Relaxed structures: Sc3Ru2Pt

One point defect at a time was put into Sc3Ru2Pt: Sc vacancy (next to 4 Pt and 4 Ru); Ru-on-Sc antisite (next to 4 Pt and 4 Ru); Pt vacancy. The perfect cell has 36 atoms. Its lattice was held, and the atoms relaxed.

Sc3Ru2Pt (P-3m1), relaxed in r2SCAN+SOC:
{"group": "P-3m1", "cell": {"a": 4.545, "c": 11.122}, "sites": [["Pt", "2d", "1/3", "2/3", 0.6662], ["Ru", "1a", 0, 0, 0], ["Ru", "1b", 0, 0, 0.5], ["Ru", "2d", "1/3", "2/3", 0.1685], ["Sc", "2c", 0, 0, 0.2442], ["Sc", "2d", "1/3", "2/3", 0.4155], ["Sc", "2d", "1/3", "2/3", 0.9212]]}

A neutral Sc vacancy (next to 4 Pt and 4 Ru) in Sc3Ru2Pt (P-3m1), 36-atom cell, relaxed in r2SCAN:
{"group": "P31m", "cell": {"a": 7.875, "c": 11.126}, "sites": [["Pt", "1a", 0, 0, 0.3327], ["Pt", "2b", "1/3", "2/3", 0.3343], ["Pt", "3c", 0, 0.3331, 0.667], ["Ru", "1a", 0, 0, 0.829], ["Ru", "2b", "1/3", "2/3", 0.8313], ["Ru", "3c", 0, 0.3334, 0.169], ["Ru", "3c", 0, 0.665, 0.4998], ["Ru", "3c", 0, 0.6668, 0.9996], ["Sc", "1a", 0, 0, 0.0791], ["Sc", "2b", "1/3", "2/3", 0.0782], ["Sc", "2b", "1/3", "2/3", 0.5832], ["Sc", "3c", 0, 0.3246, 0.4211], ["Sc", "3c", 0, 0.3326, 0.9198], ["Sc", "3c", 0, 0.6641, 0.2463], ["Sc", "3c", 0, 0.6714, 0.7509]]}

A neutral Sc vacancy (next to 4 Pt and 4 Ru) in Sc3Ru2Pt (P-3m1), 36-atom cell, relaxed in PBEsol:
{"group": "P31m", "cell": {"a": 7.813, "c": 11.029}, "sites": [["Pt", "1a", 0, 0, 0.3338], ["Pt", "2b", "1/3", "2/3", 0.3342], ["Pt", "3c", 0, 0.3311, 0.6666], ["Ru", "1a", 0, 0, 0.8281], ["Ru", "2b", "1/3", "2/3", 0.8312], ["Ru", "3c", 0, 0.3334, 0.1692], ["Ru", "3c", 0, 0.6656, 0.5001], ["Ru", "3c", 0, 0.6668, 0.9996], ["Sc", "1a", 0, 0, 0.0794], ["Sc", "2b", "1/3", "2/3", 0.0783], ["Sc", "2b", "1/3", "2/3", 0.5835], ["Sc", "3c", 0, 0.3251, 0.4208], ["Sc", "3c", 0, 0.3322, 0.9197], ["Sc", "3c", 0, 0.6645, 0.2463], ["Sc", "3c", 0, 0.6704, 0.751]]}

A neutral Sc vacancy (next to 4 Pt and 4 Ru) in Sc3Ru2Pt (P-3m1), 36-atom cell, relaxed in r2SCAN+SOC:
{"group": "P31m", "cell": {"a": 7.872, "c": 11.122}, "sites": [["Pt", "1a", 0, 0, 0.667], ["Pt", "2b", "1/3", "2/3", 0.6656], ["Pt", "3c", 0, 0.667, 0.3332], ["Ru", "1a", 0, 0, 0.1716], ["Ru", "2b", "1/3", "2/3", 0.1688], ["Ru", "3c", 0, 0.3332, 0.0004], ["Ru", "3c", 0, 0.3344, 0.5], ["Ru", "3c", 0, 0.6666, 0.8309], ["Sc", "1a", 0, 0, 0.9208], ["Sc", "2b", "1/3", "2/3", 0.4167], ["Sc", "2b", "1/3", "2/3", 0.9217], ["Sc", "3c", 0, 0.329, 0.2492], ["Sc", "3c", 0, 0.3357, 0.7536], ["Sc", "3c", 0, 0.6675, 0.0803], ["Sc", "3c", 0, 0.6749, 0.579]]}

A neutral Ru-on-Sc antisite (next to 4 Pt and 4 Ru) in Sc3Ru2Pt (P-3m1), 36-atom cell, relaxed in r2SCAN:
{"group": "P31m", "cell": {"a": 7.875, "c": 11.126}, "sites": [["Pt", "1a", 0, 0, 0.3321], ["Pt", "2b", "1/3", "2/3", 0.3362], ["Pt", "3c", 0, 0.3363, 0.6663], ["Ru", "1a", 0, 0, 0.5847], ["Ru", "1a", 0, 0, 0.8229], ["Ru", "2b", "1/3", "2/3", 0.8305], ["Ru", "3c", 0, 0.3325, 0.1687], ["Ru", "3c", 0, 0.6686, 0.999], ["Ru", "3c", 0, 0.678, 0.5034], ["Sc", "1a", 0, 0, 0.0789], ["Sc", "2b", "1/3", "2/3", 0.0786], ["Sc", "2b", "1/3", "2/3", 0.5842], ["Sc", "3c", 0, 0.3264, 0.4179], ["Sc", "3c", 0, 0.3352, 0.9205], ["Sc", "3c", 0, 0.664, 0.2448], ["Sc", "3c", 0, 0.672, 0.7535]]}

A neutral Ru-on-Sc antisite (next to 4 Pt and 4 Ru) in Sc3Ru2Pt (P-3m1), 36-atom cell, relaxed in PBEsol:
{"group": "P31m", "cell": {"a": 7.813, "c": 11.029}, "sites": [["Pt", "1a", 0, 0, 0.3322], ["Pt", "2b", "1/3", "2/3", 0.336], ["Pt", "3c", 0, 0.3358, 0.6664], ["Ru", "1a", 0, 0, 0.5845], ["Ru", "1a", 0, 0, 0.8232], ["Ru", "2b", "1/3", "2/3", 0.8304], ["Ru", "3c", 0, 0.3325, 0.1689], ["Ru", "3c", 0, 0.6687, 0.9991], ["Ru", "3c", 0, 0.6777, 0.5033], ["Sc", "1a", 0, 0, 0.0789], ["Sc", "2b", "1/3", "2/3", 0.0787], ["Sc", "2b", "1/3", "2/3", 0.5845], ["Sc", "3c", 0, 0.3269, 0.4175], ["Sc", "3c", 0, 0.3352, 0.9205], ["Sc", "3c", 0, 0.6642, 0.2447], ["Sc", "3c", 0, 0.6715, 0.7537]]}

A neutral Ru-on-Sc antisite (next to 4 Pt and 4 Ru) in Sc3Ru2Pt (P-3m1), 36-atom cell, relaxed in r2SCAN+SOC:
{"group": "P31m", "cell": {"a": 7.872, "c": 11.122}, "sites": [["Pt", "1a", 0, 0, 0.6674], ["Pt", "2b", "1/3", "2/3", 0.6637], ["Pt", "3c", 0, 0.6642, 0.3339], ["Ru", "1a", 0, 0, 0.177], ["Ru", "1a", 0, 0, 0.4153], ["Ru", "2b", "1/3", "2/3", 0.1697], ["Ru", "3c", 0, 0.3225, 0.4968], ["Ru", "3c", 0, 0.3315, 0.0009], ["Ru", "3c", 0, 0.6675, 0.8311], ["Sc", "1a", 0, 0, 0.9209], ["Sc", "2b", "1/3", "2/3", 0.4158], ["Sc", "2b", "1/3", "2/3", 0.9213], ["Sc", "3c", 0, 0.3283, 0.2466], ["Sc", "3c", 0, 0.3359, 0.7551], ["Sc", "3c", 0, 0.6649, 0.0796], ["Sc", "3c", 0, 0.6733, 0.5821]]}

A neutral Pt vacancy in Sc3Ru2Pt (P-3m1), 36-atom cell, relaxed in r2SCAN:
{"group": "P31m", "cell": {"a": 7.875, "c": 11.126}, "sites": [["Pt", "2b", "1/3", "2/3", 0.3338], ["Pt", "3c", 0, 0.3306, 0.6662], ["Ru", "1a", 0, 0, 0.8318], ["Ru", "2b", "1/3", "2/3", 0.8317], ["Ru", "3c", 0, 0.3373, 0.168], ["Ru", "3c", 0, 0.6621, 0.5004], ["Ru", "3c", 0, 0.6693, 0.0009], ["Sc", "1a", 0, 0, 0.0812], ["Sc", "1a", 0, 0, 0.5797], ["Sc", "2b", "1/3", "2/3", 0.0795], ["Sc", "2b", "1/3", "2/3", 0.5833], ["Sc", "3c", 0, 0.3242, 0.4132], ["Sc", "3c", 0, 0.3335, 0.9212], ["Sc", "3c", 0, 0.6669, 0.7558], ["Sc", "3c", 0, 0.6705, 0.2467]]}

A neutral Pt vacancy in Sc3Ru2Pt (P-3m1), 36-atom cell, relaxed in PBEsol:
{"group": "P31m", "cell": {"a": 7.813, "c": 11.029}, "sites": [["Pt", "2b", "1/3", "2/3", 0.3336], ["Pt", "3c", 0, 0.3305, 0.6662], ["Ru", "1a", 0, 0, 0.8315], ["Ru", "2b", "1/3", "2/3", 0.8315], ["Ru", "3c", 0, 0.3383, 0.168], ["Ru", "3c", 0, 0.6614, 0.5006], ["Ru", "3c", 0, 0.6695, 0.001], ["Sc", "1a", 0, 0, 0.082], ["Sc", "1a", 0, 0, 0.5797], ["Sc", "2b", "1/3", "2/3", 0.0794], ["Sc", "2b", "1/3", "2/3", 0.5834], ["Sc", "3c", 0, 0.3238, 0.4129], ["Sc", "3c", 0, 0.3333, 0.9212], ["Sc", "3c", 0, 0.6668, 0.7558], ["Sc", "3c", 0, 0.6714, 0.2468]]}

A neutral Pt vacancy in Sc3Ru2Pt (P-3m1), 36-atom cell, relaxed in r2SCAN+SOC:
{"group": "P31m", "cell": {"a": 7.872, "c": 11.122}, "sites": [["Pt", "2b", "1/3", "2/3", 0.6661], ["Pt", "3c", 0, 0.6696, 0.3338], ["Ru", "1a", 0, 0, 0.1684], ["Ru", "2b", "1/3", "2/3", 0.1684], ["Ru", "3c", 0, 0.3306, 0.9991], ["Ru", "3c", 0, 0.338, 0.4995], ["Ru", "3c", 0, 0.6627, 0.8319], ["Sc", "1a", 0, 0, 0.4205], ["Sc", "1a", 0, 0, 0.9189], ["Sc", "2b", "1/3", "2/3", 0.4166], ["Sc", "2b", "1/3", "2/3", 0.9204], ["Sc", "3c", 0, 0.3297, 0.7531], ["Sc", "3c", 0, 0.3333, 0.2444], ["Sc", "3c", 0, 0.6665, 0.0789], ["Sc", "3c", 0, 0.6756, 0.5867]]}
